Relaxed surfaces of Cs2Ga2B2O7 (P21/c)

Miller indices refer to the conventional cell with roughly a = 8.8 Å, b = 8.1 Å, c = 12.2 Å, beta = 103.5°. A slab's termination, or an adsorbate's site, needn't be the most stable one. Unless it was free, the lattice is the bulk crystal's, which may come from another functional.

A (012) slab (24 B, 24 Cs, 24 Ga and 84 O atoms), relaxed in r2SCAN with the first 66 atoms held:
156
Lattice="8.8317 0 0 -2.8686 20.0565 0 0 0 31.8442" pbc="T T F"
Cs 4.211 7.913 12.621
Cs -1.365 18.078 12.855
Cs -0.07 13.153 12.976
Cs 6.055 3.307 13.176
O 2.05 10.506 13.402
O 4.695 19.633 13.403
O 5.424 14.428 13.488
O 3.408 5.104 13.57
O 6.782 9.026 13.657
O 1.268 19.956 13.655
Cs 2.777 16.225 13.883
Cs 0.07 6.379 14.083
Cs 1.365 1.454 14.204
Cs 4.62 11.619 14.438
B 7.317 9.575 14.8
O -0.529 10.537 14.757
O -0.905 15.598 14.82
B 1.314 19.286 14.849
Ga 6.126 15.224 14.96
Ga 1.271 10.292 15.071
Ga 4.084 19.863 15.122
O 5.348 16.882 15.254
Ga 3.314 5.011 15.381
O 0.108 18.965 15.431
O 2.495 18.985 15.488
O 6.858 1.562 15.574
O 6.129 6.439 15.73
O 1.542 8.574 15.698
O 3.929 8.622 15.734
O 0.598 14.002 15.674
B 0.081 15.269 15.725
O 2.032 3.776 15.82
B 2.749 7.922 15.831
B 6.083 5.099 16.013
O 6.8 9.245 16.024
O 4.903 4.399 16.11
O 7.29 4.448 16.146
O 2.703 6.582 16.114
B 5.882 17.808 16.119
O 5.365 19.075 16.17
O 1.974 11.459 16.27
O 3.469 14.093 16.356
O 5.855 14.113 16.413
Ga 5.518 8.01 16.463
O 0.616 16.196 16.591
Ga 1.879 13.215 16.722
Ga 7.561 2.729 16.773
Ga -0.163 17.854 16.884
B 1.515 3.446 17.045
B 4.649 13.792 16.995
O -1.963 17.48 17.024
O 0.529 2.484 17.088
Cs 4.211 1.403 17.407
Cs -1.365 11.567 17.641
Cs -0.07 6.642 17.761
Cs 3.186 16.853 17.961
O 2.05 3.996 18.187
O 4.695 13.122 18.189
O 5.424 7.917 18.274
O 6.782 2.515 18.443
O 1.268 13.445 18.441
O 0.54 18.65 18.356
Cs 2.777 9.714 18.668
Cs -2.799 19.925 18.869
Cs -1.504 15 18.989
Cs 4.62 5.108 19.223
Cs -1.141 19.466 8.274
O 8.123 0.952 8.732
Cs 5.715 2.607 9
Cs 3.918 18.532 9.09
O 5.428 5.9 9.309
O 6.149 17.049 9.342
Cs 1.606 7.56 9.501
O -0.367 16.979 9.75
B -1.708 16.52 10.034
Ga 0.03 1.724 10.141
O 1.871 2.014 10.055
O 8.105 3.399 10.549
B 4.757 5.556 10.472
Ga 6.861 6.432 10.454
O 3.42 5.296 10.57
O -0.297 5.739 10.64
O 6.951 8.197 10.707
Ga 1.049 16.652 10.733
O 3.454 0.428 10.802
B 2.876 1.688 10.908
B -0.002 4.437 11.044
O 5.933 12.924 11.006
O 1.587 14.98 10.998
O 3.964 15.151 11.047
O 2.113 10.202 11.053
O -1.786 15.661 11.147
B 2.843 14.426 11.161
Ga 3.356 11.478 11.281
B 6.114 11.62 11.283
O 4.977 10.778 11.399
O 6.321 0.486 11.545
O -1.504 11.054 11.507
O 5.595 5.595 11.589
O 2.774 13.1 11.577
O 1.893 17.945 11.585
O 8.7 0.693 11.705
Ga 5.628 14.612 11.664
O 3.406 2.58 11.831
Ga 1.836 19.769 11.927
O 0.951 4.289 12.027
Ga 2.784 4.321 12.036
Ga -1.275 9.299 11.982
B 7.514 0.258 12.213
O 0.536 8.965 12.307
B 1.513 9.897 12.275
O -0.536 4.056 19.537
B 7.319 3.124 19.57
B 1.317 12.763 19.631
O -0.951 8.732 19.817
Ga 6.048 8.7 19.808
Ga 1.275 3.722 19.862
Ga 4.127 13.309 19.917
O 5.426 10.441 20.013
O 0.132 12.328 20.139
Ga 0.335 18.466 20.18
O 1.504 1.967 20.337
O 3.237 7.427 20.255
O 2.511 12.535 20.299
O 4.07 15.133 20.259
O 3.189 19.978 20.267
O 3.855 2.244 20.445
B 2.718 1.401 20.561
Ga 5.476 1.543 20.563
O -1.083 17.417 20.697
B 3.12 18.652 20.684
O 2.899 0.097 20.838
O 6.719 2.819 20.791
B 0.002 8.585 20.8
O 1.999 17.926 20.797
O 4.376 18.098 20.846
B 5.955 11.333 20.936
O 5.378 12.593 21.042
O 1.881 4.824 21.137
Ga 4.914 16.426 21.111
O 0.297 7.283 21.204
O 5.412 7.725 21.274
O 0.727 9.622 21.296
Ga 1.97 6.589 21.39
B 4.074 7.465 21.372
Ga -0.03 11.297 21.704
O 6.961 11.007 21.789
B -1.161 16.558 21.81
O 6.33 16.099 22.094
Cs 7.225 5.462 22.344
O 3.404 7.121 22.535
O -0.186 16.028 22.502
Cs 3.117 10.414 22.844
Cs 2.045 14.546 22.754
O 0.709 12.069 23.112
Cs -1.728 13.612 23.57

A (11-1) slab (16 B, 16 Cs, 16 Ga and 56 O atoms), relaxed in r2SCAN with the first 44 atoms held:
104
Lattice="11.9703 0 0 4.3996 12.5423 0 0 0 28.8777" pbc="T T F"
B 13.477 6.585 12.094
O 4.452 11.878 12.135
B 10.973 0.208 12.243
O 9.86 8.592 12.218
O 11.209 1.559 12.349
Ga 9.85 2.82 12.272
O 14.105 12.219 12.344
O 5.777 5.998 12.492
O 2.805 6.439 12.533
Ga 11.657 8.931 12.516
O 4.56 1.128 12.735
O 12.669 7.425 12.813
Cs 3.343 9.414 13.207
Cs 1.326 3.464 13.315
O 6.517 8.149 13.288
O 2.394 0.45 13.546
B 5.964 6.908 13.51
B 3.684 0.878 13.759
O 8.865 2.809 13.836
O 11.755 9.863 14.091
Cs 9.209 6.182 14.228
Cs 7.231 0.218 14.297
Cs 5.801 3.608 14.581
Cs 8.222 10.187 14.65
O 5.676 6.505 14.787
O 4.167 1.018 15.041
B 9.348 2.948 15.119
O 10.638 3.376 15.332
B 11.468 9.46 15.368
Cs 11.706 0.363 15.562
O 10.915 8.22 15.59
Cs 14.089 6.955 15.671
O 8.472 2.699 16.142
O 4.762 8.943 16.065
O 14.627 9.93 16.345
Ga 5.775 7.438 16.362
O 11.655 10.37 16.386
O 1.823 2.267 16.529
O 3.327 4.149 16.534
Ga 3.182 1.007 16.606
B 2.059 3.618 16.635
O 12.979 4.491 16.742
O 7.571 7.776 16.66
B 3.955 9.784 16.784
O 5.607 7.722 8.521
Cs 5.108 10.554 8.529
O 7.158 12.459 8.634
Cs 2.627 4.059 8.855
Cs 7.34 5.342 9.528
B 2.986 0.792 9.594
O 4.176 1.561 9.64
Cs 9.408 10.997 9.62
B 5.025 7.466 9.669
O 4.384 6.218 9.918
O 10.145 7.018 10.412
O 2.131 1.032 10.695
O 8.064 8.038 10.735
O 7.237 0.459 10.78
O 5.035 8.383 10.773
B 7.493 1.849 10.949
O 8.78 2.304 10.888
O 12.996 5.845 11.022
O 6.45 2.68 11.148
B 9.335 7.907 11.143
Ga 11.208 5.827 11.166
O 12.317 10.032 11.204
Ga 4.637 2.257 11.264
Ga 12.749 11.729 11.309
Ga 4.205 5.605 11.625
Ga 6.616 8.87 11.555
O 3.805 3.831 11.676
O 7.041 10.634 11.676
Ga 6.249 12.261 11.915
O 10.555 4.487 12.063
O 6.877 11.882 16.815
Ga 11.183 4.107 16.963
O 10.391 5.735 17.202
O 13.626 12.537 17.202
Ga 10.815 7.499 17.323
Ga 13.227 10.764 17.253
Ga 8.395 1.57 17.614
Ga 4.682 4.64 17.568
O 6.582 1.146 17.729
O 5.114 6.337 17.673
B 8.096 8.462 17.734
Ga 6.224 10.541 17.711
B 5.539 1.977 17.928
O 4.436 10.523 17.856
O 4.252 1.523 17.99
O 5.795 3.367 18.098
O 12.397 7.986 18.104
O 9.368 8.331 18.142
O 10.901 2.794 18.182
O 7.287 9.351 18.465
O 13.048 10.151 18.959
O 8.856 2.266 19.238
B 12.407 8.903 19.208
B 10.046 3.034 19.283
Cs 8.024 5.372 19.258
Cs 10.092 11.026 19.349
Cs 14.804 12.31 20.023
O 10.274 3.91 20.244
Cs 12.324 5.815 20.349
O 11.825 8.647 20.357

A (010) slab (16 B, 16 Cs, 16 Ga and 56 O atoms), relaxed in r2SCAN:
104
Lattice="8.8317 0 0 -2.8686 11.8788 0 0 0 32.2946" pbc="T T F"
Cs 4.365 1.501 8.123
O 3.53 4.468 8.249
Cs -1.066 7.597 8.244
O 0.066 10.384 8.417
O 5.836 5.328 8.495
B 4.609 5.147 8.856
B -0.911 11.011 9.036
O 2.08 0.459 9.436
O -2.086 10.252 9.405
Ga 2.388 4.727 9.671
O 4.126 8.698 9.81
O 1.18 6.08 9.982
Ga 5.094 10.163 9.981
O 8.278 1.471 10.224
O 4.085 5.572 10.198
O 1.784 3.298 10.545
Ga 1.243 1.568 10.592
Cs 7.376 4.422 10.879
Ga 4.015 7.269 10.94
O 4.208 11.402 10.947
B 7.361 0.894 11.043
Cs 1.43 10.123 11.069
B 1.201 6.756 11.192
O -0.005 7.04 11.783
O 2.371 7.166 11.797
O 6.666 1.658 11.926
O 5.287 7.647 12.199
O 1.446 0.962 12.345
O 3.828 1.101 12.369
B 2.651 0.744 12.973
Ga 5.438 1.326 13.235
B 5.808 6.843 13.183
Cs 2.7 4.08 13.29
O 5.261 5.605 13.418
Cs 6.028 10.274 13.44
Ga -0.235 7.504 13.555
O 0.423 9.168 13.878
O 6.801 7.368 13.98
O 3.204 11.701 14.101
O 2.605 0.217 14.243
O -0.976 4.504 14.196
O 5.382 2.724 14.395
Ga 6.061 4.395 14.572
O 0.562 6.282 14.706
B 0.012 5.052 14.979
Ga 0.372 10.567 15.035
Cs -0.165 1.602 15.136
Cs 3.087 7.777 15.08
B 3.149 11.132 15.343
O 1.967 10.772 15.949
O 0.525 4.277 15.99
O 4.35 10.866 15.967
O 3.401 4.833 16.345
O 5.784 4.927 16.328
O -0.909 10.216 16.305
B 4.584 5.193 16.951
Cs 4.522 1.838 17.215
Cs -1.599 7.541 17.159
Ga 1.806 4.627 17.26
B -1.422 10.991 17.316
O 1.996 0.343 17.588
Ga 4.627 10.335 17.722
O 3.947 8.664 17.9
O 1.171 6.156 18.051
O -2.41 10.443 18.099
O 4.638 5.761 18.194
O 8.236 1.429 18.315
O 1.857 3.229 18.416
Ga 1.199 1.565 18.74
Cs 7.463 4.334 18.854
O 3.827 11.545 18.877
Cs 1.266 10.019 19.004
B 7.242 0.904 19.112
Ga 4.003 7.265 19.059
B 1.216 6.684 19.322
O 0.012 6.902 19.949
O 2.394 7.04 19.925
O 6.722 1.708 20.096
O 5.232 7.597 20.368
O 1.429 1.1 20.511
O 3.805 1.227 20.498
B 2.635 0.817 21.103
Cs 2.864 4.183 21.226
O 5.642 5.463 21.348
B 5.927 6.833 21.252
Ga 5.45 1.33 21.355
Cs 5.942 10.361 21.416
Ga -0.192 7.508 21.703
O 0.35 9.237 21.75
O 6.844 7.41 22.071
O 2.651 11.511 22.096
O 2.615 0.14 22.313
Ga 6.529 4.224 22.314
O 5.56 2.758 22.484
Ga 0.954 10.666 22.624
O -0.651 4.312 22.89
O 0.645 6.398 22.859
B 0.524 5.072 23.258
B 3.174 11.086 23.439
O 4.402 11.268 23.799
O 1.5 4.445 23.877
O 2.096 10.407 24.046
Cs 0.369 1.658 24.051
Cs 2.931 7.44 24.172

A (110) slab (16 B, 16 Cs, 16 Ga and 56 O atoms), relaxed in r2SCAN with the first 44 atoms held:
104
Lattice="11.9703 0 0 -2.1165 12.0356 0 0 0 30.0084" pbc="T T F"
O 8.259 4.891 12.502
Ga 0.21 7.472 12.802
Cs 11.255 1.43 12.983
O 5.846 8.632 12.984
B 2.832 0.595 13.149
O 6.153 5.631 13.212
O 3.344 6.94 13.234
O 4.122 0.873 13.537
B -0.552 4.847 13.585
Ga 6.52 10.218 13.551
Ga 5.141 7.099 13.656
O 0.573 9.004 13.705
Cs 2.693 3.868 13.878
O -0.16 11.93 13.935
O 0.001 6.047 13.971
O 5.161 11.368 14.074
O 11.131 3.892 14.524
Cs 8.797 7.202 14.493
O 9.907 9.881 14.703
Ga -0.271 10.263 14.704
B 7.514 0.476 14.801
O 8.781 0.992 14.961
O 7.588 10.084 15.047
B 8.856 10.601 15.207
Ga 4.671 0.813 15.305
O 6.463 1.196 15.306
Cs 7.573 3.874 15.516
O 5.239 7.184 15.485
O 9.093 11.744 15.934
O 4.399 5.03 16.037
Cs 1.706 7.208 16.13
O 2.443 11.182 16.073
O 3.826 2.073 16.303
Ga 11.229 3.977 16.352
B 4.952 6.229 16.423
Ga 9.85 0.858 16.457
O 0.278 10.203 16.471
O 1.055 4.136 16.774
O 10.217 5.446 16.796
B 1.568 10.481 16.86
O 10.524 2.445 17.025
Cs 5.115 9.646 17.026
Ga 4.19 3.605 17.206
O 8.111 6.186 17.506
O 11.623 1.792 8.314
O 2.102 1.74 8.824
B 0.775 2.006 9.052
Cs 0.592 5.556 9.331
Ga 10.432 1.83 9.716
Cs 6.535 8.532 9.916
O 9.246 8.299 10.018
O 9.862 6.011 10.174
O 10.138 0.183 10.338
O 0.552 2.557 10.344
O 9.356 3.027 10.438
Ga 2.454 2.219 10.59
B 9.896 7.34 10.649
O 5.762 11.394 10.763
O 3.724 3.46 10.949
O 6.438 4.908 10.942
O 3.751 6.478 10.903
Ga 4.657 4.948 10.959
Cs -1.507 10.515 11.065
B 7.036 11.526 11.104
Ga 9.663 4.611 11.287
Cs 6.762 1.785 11.629
O 1.614 7.173 11.61
O -1.314 7.611 11.819
O 2.388 0.993 11.906
B 2.885 6.864 11.943
B 6.976 5.181 12.206
O -0.745 4.535 12.27
Cs 3.145 10.186 12.264
O 7.6 10.952 12.251
Cs 1.255 0.891 17.744
O 5.145 6.541 17.738
O 8.77 0.124 17.757
B 9.394 5.895 17.802
B 1.515 4.212 18.066
O 2.012 10.083 18.102
O 5.714 3.466 18.189
O 2.785 3.904 18.398
Cs 9.608 9.291 18.379
Ga 6.707 6.466 18.721
Cs 5.907 0.561 18.944
B 7.217 11.586 18.904
Ga -0.257 6.128 19.049
O 0.648 4.599 19.105
O 9.932 6.168 19.066
O 0.676 7.616 19.059
O 8.492 11.718 19.245
B 6.474 3.737 19.359
Ga 1.945 8.857 19.418
O 7.014 8.05 19.57
O 3.848 8.519 19.664
O 6.232 10.893 19.671
O 6.508 5.065 19.834
O 7.124 2.777 19.99
Cs 9.835 2.545 20.092
Ga 5.938 9.247 20.292
Cs 3.808 5.52 20.677
B 3.625 9.07 20.956
O 2.297 9.337 21.184
O 4.747 9.285 21.694

A (102) slab (24 B, 24 Cs, 24 Ga and 84 O atoms), relaxed in r2SCAN with the first 68 atoms held:
156
Lattice="8.0802 0 0 0 23.7207 0 0 0 31.0631" pbc="T T F"
O 1.812 4.794 12.613
O 2.228 16.655 12.613
O 6.285 0.813 12.782
O 5.835 12.673 12.782
Ga 4.53 0.322 13.091
B 6.889 1.997 13.145
Ga 7.591 12.182 13.091
B 5.231 13.858 13.145
B 1.191 5.647 13.495
Ga 3.551 7.323 13.55
B 2.849 17.507 13.495
Ga 0.49 19.183 13.55
O 1.795 6.831 13.858
O 2.245 18.692 13.858
O 6.268 2.85 14.028
O 8.025 5.404 14.008
O 5.852 14.711 14.028
O 4.096 17.264 14.008
O 4.712 6.038 14.215
Cs 7.097 8.486 14.216
O 7.408 17.899 14.215
Cs 5.023 20.346 14.216
O 3.934 8.826 14.545
O 0.106 20.687 14.545
O 4.3 0.1 14.877
O 7.821 11.961 14.877
Cs 3.085 3.083 15.006
Ga 7.192 4.113 15.018
Cs 0.955 14.944 15.006
Ga 4.928 15.974 15.018
O 2.143 10.256 15.076
O 1.897 22.116 15.076
B 3.134 9.412 15.502
B 0.906 21.272 15.502
B 4.946 5.877 15.561
B 7.174 17.738 15.561
O 5.937 5.033 15.987
Ga 0.888 11.176 16.045
O 6.183 16.894 15.987
Ga 3.152 23.036 16.045
Cs 7.125 0.345 16.057
Cs 4.995 12.206 16.057
O 0.259 3.328 16.186
O 3.781 15.189 16.186
O 4.146 6.463 16.518
O 7.975 18.323 16.518
Cs 0.983 6.803 16.847
O 3.368 9.251 16.849
Cs 3.057 18.664 16.847
O 0.672 21.111 16.849
O 2.228 0.578 17.035
O 1.812 12.439 17.035
O 0.056 9.885 17.056
O 3.984 21.745 17.056
O 6.285 8.458 17.205
O 5.835 20.318 17.205
Ga 4.53 7.966 17.513
Ga 7.591 19.827 17.513
B 6.889 9.642 17.568
B 5.231 21.502 17.568
B 2.849 1.431 17.918
B 1.191 13.292 17.918
Ga 0.49 3.107 17.973
Ga 3.551 14.967 17.973
O 2.245 2.616 18.281
O 1.795 14.476 18.281
O 6.268 10.495 18.45
O 5.852 22.355 18.45
O 1.991 10.097 8.279
O 2.049 21.957 8.279
Cs 0.147 1.841 8.784
Cs 3.894 13.701 8.784
O 4.018 8.737 8.892
O 0.022 20.597 8.892
B 2.906 9.502 9.075
B 1.134 21.362 9.075
Ga 1.019 10.666 9.806
Ga 3.022 22.527 9.806
O 7.515 9.784 9.925
O 4.605 21.645 9.925
O 2.804 0.559 10.103
Cs 0.961 6.766 10.108
O 1.236 12.419 10.103
Cs 3.079 18.626 10.108
O 7.747 4.236 10.41
O 4.373 16.097 10.41
O 2.617 9.703 10.476
O 1.423 21.563 10.476
O 2.169 2.721 10.67
Ga 4.354 8.693 10.725
O 1.871 14.582 10.67
Ga 7.766 20.554 10.725
B 2.811 1.581 11.041
B 1.229 13.442 11.041
B 6.958 10.05 11.159
B 5.163 21.911 11.159
Cs 4.962 4.431 11.524
O 5.677 9.679 11.475
Cs 7.159 16.291 11.524
O 6.443 21.539 11.475
Ga 0.793 3.592 11.617
Ga 3.247 15.453 11.617
O 3.92 7.32 11.758
O 0.12 19.18 11.758
O 7.785 10.617 12.103
O 4.335 22.477 12.103
O 3.378 1.503 12.294
O 0.662 13.363 12.294
O 0.084 2.252 12.707
Cs 3.193 11.35 12.714
O 3.956 14.112 12.707
Cs 0.847 23.21 12.714
Cs 4.887 3.939 18.349
Cs 7.233 15.8 18.349
O 4.125 1.177 18.356
O 7.996 13.037 18.356
O 7.418 1.926 18.769
O 4.702 13.786 18.769
O 0.295 4.672 18.96
O 3.745 16.533 18.96
O 4.16 7.969 19.305
O 7.96 19.83 19.305
Ga 7.287 11.697 19.446
Ga 4.833 23.557 19.446
Cs 3.119 10.858 19.539
Cs 0.921 22.719 19.539
O 2.403 5.61 19.588
O 1.637 17.47 19.588
B 1.122 5.239 19.904
B 2.918 17.099 19.904
B 6.851 1.847 20.022
B 5.269 13.708 20.022
Ga 3.726 6.596 20.338
Ga 0.314 18.456 20.338
O 6.21 0.708 20.393
O 5.911 12.568 20.393
O 5.463 5.586 20.587
O 6.657 17.447 20.587
O 0.333 11.053 20.653
O 3.707 22.913 20.653
O 6.844 2.87 20.961
Cs 7.119 8.523 20.955
O 5.276 14.73 20.961
Cs 5.001 20.384 20.955
O 0.565 5.505 21.138
O 3.475 17.365 21.138
Ga 7.062 4.623 21.257
Ga 5.059 16.483 21.257
B 5.175 5.787 21.988
B 6.946 17.647 21.988
O 4.062 6.552 22.171
O 8.058 18.412 22.171
Cs 4.187 1.588 22.28
Cs 7.934 13.448 22.28
O 6.089 5.192 22.784
O 6.032 17.052 22.784

A (102) slab (40 B, 40 Cs, 40 Ga and 140 O atoms), relaxed in r2SCAN with the first 72 atoms held:
260
Lattice="8.0802 0 0 0 23.7207 0 0 0 39.9086" pbc="T T F"
O 2.228 0.578 17.035
O 1.812 12.439 17.035
O 0.056 9.885 17.056
O 3.984 21.745 17.056
O 6.285 8.458 17.205
O 5.835 20.318 17.205
Ga 4.53 7.966 17.513
Ga 7.591 19.827 17.513
B 6.889 9.642 17.568
B 5.231 21.502 17.568
B 2.849 1.431 17.918
B 1.191 13.292 17.918
Ga 0.49 3.107 17.973
Ga 3.551 14.967 17.973
O 2.245 2.616 18.281
O 1.795 14.476 18.281
O 4.096 1.188 18.43
O 8.025 13.048 18.43
O 6.268 10.495 18.45
O 5.852 22.355 18.45
O 7.408 1.823 18.637
Cs 5.023 4.27 18.639
O 4.712 13.683 18.637
Cs 7.097 16.13 18.639
O 0.106 4.611 18.968
O 3.934 16.471 18.968
O 4.3 7.745 19.3
O 7.821 19.605 19.3
Cs 3.085 10.728 19.429
Ga 7.192 11.758 19.441
Cs 0.955 22.588 19.429
Ga 4.928 23.618 19.441
O 1.897 6.04 19.499
O 2.143 17.9 19.499
B 0.906 5.196 19.925
B 3.134 17.056 19.925
B 7.174 1.661 19.984
B 4.946 13.522 19.984
O 6.183 0.818 20.41
O 5.937 12.678 20.41
Ga 3.152 6.96 20.468
Cs 7.125 7.99 20.48
Ga 0.888 18.82 20.468
Cs 4.995 19.85 20.48
O 0.259 10.973 20.609
O 3.781 22.833 20.609
O 7.975 2.247 20.941
O 4.146 14.107 20.941
Cs 3.057 2.587 21.27
O 0.672 5.035 21.271
Cs 0.983 14.448 21.27
O 3.368 16.895 21.271
O 3.984 5.669 21.478
O 2.228 8.223 21.458
O 0.056 17.53 21.478
O 1.812 20.083 21.458
O 5.835 4.242 21.628
O 6.285 16.102 21.628
Ga 7.591 3.751 21.936
Ga 4.53 15.611 21.936
B 5.231 5.426 21.99
B 6.889 17.286 21.99
B 2.849 9.076 22.341
B 1.191 20.936 22.341
Ga 0.49 10.751 22.395
Ga 3.551 22.612 22.395
O 2.245 10.26 22.703
O 1.795 22.12 22.703
O 5.852 6.279 22.873
O 4.096 8.833 22.853
O 6.268 18.139 22.873
O 8.025 20.693 22.853
O 1.886 10.078 8.327
O 2.154 21.939 8.327
Cs 0.144 1.783 8.839
Cs 3.896 13.643 8.839
O 3.885 8.687 8.933
O 0.155 20.547 8.933
B 2.786 9.468 9.124
B 1.254 21.328 9.124
Ga 0.918 10.665 9.848
Ga 3.122 22.525 9.848
O 7.401 9.791 9.908
O 4.719 21.651 9.908
O 2.849 0.558 10.113
Cs 0.862 6.739 10.085
O 1.191 12.418 10.113
Cs 3.178 18.599 10.085
O 7.712 4.16 10.455
O 2.499 9.667 10.53
O 4.409 16.021 10.455
O 1.541 21.527 10.53
O 2.13 2.676 10.76
Ga 4.239 8.665 10.763
O 1.91 14.536 10.76
Ga 7.881 20.525 10.763
B 2.841 1.558 11.078
B 6.824 10.07 11.128
B 1.199 13.419 11.078
B 5.296 21.93 11.128
O 5.536 9.737 11.44
O 6.585 21.598 11.44
Cs 4.934 4.399 11.533
Cs 7.186 16.259 11.533
Ga 0.778 3.603 11.684
Ga 3.262 15.463 11.684
O 3.933 7.259 11.792
O 0.107 19.12 11.792
O 7.654 10.635 12.071
O 4.467 22.495 12.071
O 3.456 1.476 12.3
O 0.584 13.336 12.3
O 1.752 4.904 12.605
O 2.288 16.765 12.605
Cs 3.165 11.415 12.741
Cs 0.875 23.276 12.741
O 6.351 0.95 12.789
O 5.769 12.81 12.789
O 0.135 2.404 12.968
O 3.905 14.264 12.968
Ga 4.651 0.313 13.083
Ga 7.47 12.173 13.083
B 6.902 2.118 13.262
B 5.218 13.979 13.262
B 1.124 5.731 13.497
B 2.917 17.592 13.497
Ga 3.498 7.242 13.575
Ga 0.542 19.102 13.575
O 1.715 6.924 13.86
O 2.325 18.785 13.86
O 7.972 5.473 14.037
O 4.148 17.333 14.037
O 6.172 2.931 14.096
Cs 6.989 8.444 14.149
O 5.948 14.791 14.096
Cs 5.131 20.304 14.149
O 4.612 5.934 14.259
O 7.508 17.794 14.259
O 3.904 8.791 14.504
O 0.137 20.651 14.504
O 4.306 0.074 14.847
O 7.815 11.934 14.847
Cs 2.975 3.066 14.892
Cs 1.065 14.926 14.892
Ga 7.163 4.17 15.049
Ga 4.957 16.03 15.049
O 2.12 10.223 15.078
O 1.92 22.083 15.078
B 3.127 9.388 15.481
B 0.913 21.248 15.481
B 4.902 5.868 15.602
B 7.218 17.728 15.602
Ga 0.883 11.171 16.041
Ga 3.157 23.032 16.041
Cs 7.082 0.378 16.119
O 5.963 5.133 16.051
Cs 5.038 12.238 16.119
O 6.157 16.993 16.051
O 0.231 3.348 16.196
O 3.809 15.209 16.196
O 4.089 6.47 16.538
O 8.031 18.331 16.538
Cs 0.948 6.82 16.849
O 3.401 9.263 16.823
Cs 3.092 18.68 16.849
O 0.639 21.123 16.823
Cs 7.132 0.038 23.06
O 7.441 9.455 23.085
Cs 4.988 11.898 23.06
O 4.679 21.316 23.085
O 3.991 0.387 23.37
O 0.049 12.247 23.37
O 7.849 3.509 23.712
O 4.272 15.37 23.712
Cs 0.998 6.48 23.789
Cs 3.042 18.34 23.789
O 2.117 1.725 23.858
Ga 4.923 7.546 23.868
O 1.923 13.585 23.858
Ga 7.197 19.407 23.868
B 3.178 0.989 24.307
B 0.862 12.85 24.307
B 7.168 9.33 24.427
B 4.953 21.19 24.427
O 6.16 8.495 24.83
O 5.96 20.356 24.83
Ga 0.917 2.688 24.859
Ga 3.123 14.548 24.859
Cs 5.105 3.792 25.017
Cs 7.015 15.652 25.017
O 3.775 6.783 25.062
O 0.266 18.644 25.062
O 7.944 9.927 25.404
O 4.177 21.788 25.404
O 3.468 0.924 25.649
O 0.572 12.784 25.649
O 1.908 3.927 25.812
Cs 2.949 10.274 25.759
O 2.132 15.787 25.812
Cs 1.091 22.134 25.759
O 0.108 1.385 25.872
O 3.932 13.245 25.872
O 5.755 11.794 26.048
O 6.366 23.654 26.048
Ga 7.539 11.476 26.334
Ga 4.582 23.337 26.334
B 6.957 1.126 26.412
B 5.164 12.986 26.412
B 1.178 4.739 26.647
B 2.862 16.6 26.647
Ga 3.43 6.544 26.826
Ga 0.61 18.405 26.826
O 7.945 4.453 26.941
O 4.175 16.314 26.941
O 1.729 5.907 27.12
O 2.311 17.768 27.12
Cs 7.205 7.303 27.167
Cs 4.916 19.163 27.167
O 6.328 1.953 27.304
O 5.792 13.814 27.304
O 4.624 5.381 27.609
O 7.496 17.242 27.609
O 3.613 8.083 27.837
O 0.427 19.943 27.837
O 7.973 11.458 28.117
O 4.147 23.319 28.117
Ga 7.302 3.255 28.224
Ga 4.818 15.115 28.224
Cs 3.146 2.459 28.376
Cs 0.894 14.319 28.376
O 1.496 8.981 28.469
O 2.544 20.841 28.469
B 5.239 5.299 28.831
B 2.784 8.648 28.781
B 6.881 17.159 28.831
B 1.256 20.508 28.781
O 5.95 4.182 29.149
Ga 0.199 10.053 29.146
O 6.17 16.042 29.149
Ga 3.841 21.913 29.146
O 6.54 9.051 29.379
O 5.581 20.911 29.379
O 0.368 2.697 29.454
O 3.672 14.557 29.454
Cs 7.218 0.118 29.823
O 5.231 6.299 29.795
Cs 4.902 11.979 29.823
O 6.889 18.16 29.795
O 3.361 8.927 30.001
O 0.679 20.788 30.001
Ga 4.958 8.053 30.06
Ga 7.162 19.914 30.06
B 6.827 9.25 30.785
B 5.294 21.111 30.785
O 7.925 10.031 30.975
O 4.195 21.891 30.975
Cs 7.936 5.074 31.07
Cs 4.184 16.935 31.07
O 5.926 8.64 31.582
O 6.194 20.5 31.582
